Relaxed surfaces of CuGaO2 (P63/mmc)

Miller indices refer to the conventional cell with roughly a = 3.0 Å, c = 11.4 Å. A slab's termination, or an adsorbate's site, needn't be the most stable one. Unless it was free, the lattice is the bulk crystal's, which may come from another functional.

A (10-10) slab (8 Cu, 8 Ga and 16 O atoms), relaxed in r2SCAN+rVV10:
32
Lattice="2.954 0 0 0 11.4185 0 0 0 23.5203" pbc="T T F"
O 0 6.711 7.08
Cu 0 8.564 7.147
O 0 10.417 7.08
Ga 1.477 5.922 7.935
Ga 1.477 11.206 7.935
O 0 0.996 8.685
O 0 4.713 8.685
Cu 0 2.855 8.806
O 1.477 6.719 9.695
Cu 1.477 8.564 9.726
O 1.477 10.409 9.695
Ga 0 0.048 10.472
Ga 0 5.661 10.472
O 1.477 1.012 11.327
Cu 1.477 2.855 11.341
O 1.477 4.697 11.327
O 0 6.722 12.193
Cu 0 8.564 12.18
O 0 10.406 12.193
Ga 1.477 5.757 13.048
Ga 1.477 11.371 13.048
O 0 1.009 13.826
Cu 0 2.855 13.794
O 0 4.7 13.826
Cu 1.477 8.564 14.714
O 1.477 6.706 14.835
O 1.477 10.422 14.835
Ga 0 0.213 15.586
Ga 0 5.497 15.586
O 1.477 1.002 16.44
Cu 1.477 2.855 16.374
O 1.477 4.707 16.44

A (10-10) slab (12 Cu, 12 Ga and 24 O atoms), relaxed in r2SCAN+rVV10 with the first 22 atoms held:
48
Lattice="2.954 0 0 0 11.4185 0 0 0 28.6369" pbc="T T F"
O 1.477 1.009 11.334
Cu 1.477 2.855 11.334
O 1.477 4.701 11.334
O 0 6.718 12.187
Cu 0 8.564 12.187
O 0 10.41 12.187
Ga 1.477 0 13.039
Ga 1.477 5.709 13.039
O 0 1.009 13.892
Cu 0 2.855 13.892
O 0 4.701 13.892
O 1.477 6.718 14.745
Cu 1.477 8.564 14.745
O 1.477 10.41 14.745
Ga 0 0 15.598
Ga 0 5.709 15.598
O 1.477 1.009 16.45
Cu 1.477 2.855 16.45
O 1.477 4.701 16.45
O 0 6.718 17.303
Cu 0 8.564 17.303
O 0 10.41 17.303
O 0 6.709 7.081
O 0 10.419 7.081
Cu 0 8.564 7.153
Ga 1.477 5.92 7.937
Ga 1.477 11.208 7.937
O 0 0.996 8.695
O 0 4.713 8.695
Cu 0 2.855 8.816
O 1.477 6.721 9.691
Cu 1.477 8.564 9.723
O 1.477 10.407 9.691
Ga 0 0.029 10.476
Ga 0 5.68 10.476
Ga 1.477 5.738 18.161
Ga 1.477 11.389 18.161
O 0 1.011 18.946
Cu 0 2.855 18.913
O 0 4.698 18.946
Cu 1.477 8.564 19.821
O 1.477 6.705 19.941
O 1.477 10.423 19.941
Ga 0 0.211 20.7
Ga 0 5.498 20.7
Cu 1.477 2.855 21.484
O 1.477 1 21.555
O 1.477 4.709 21.555
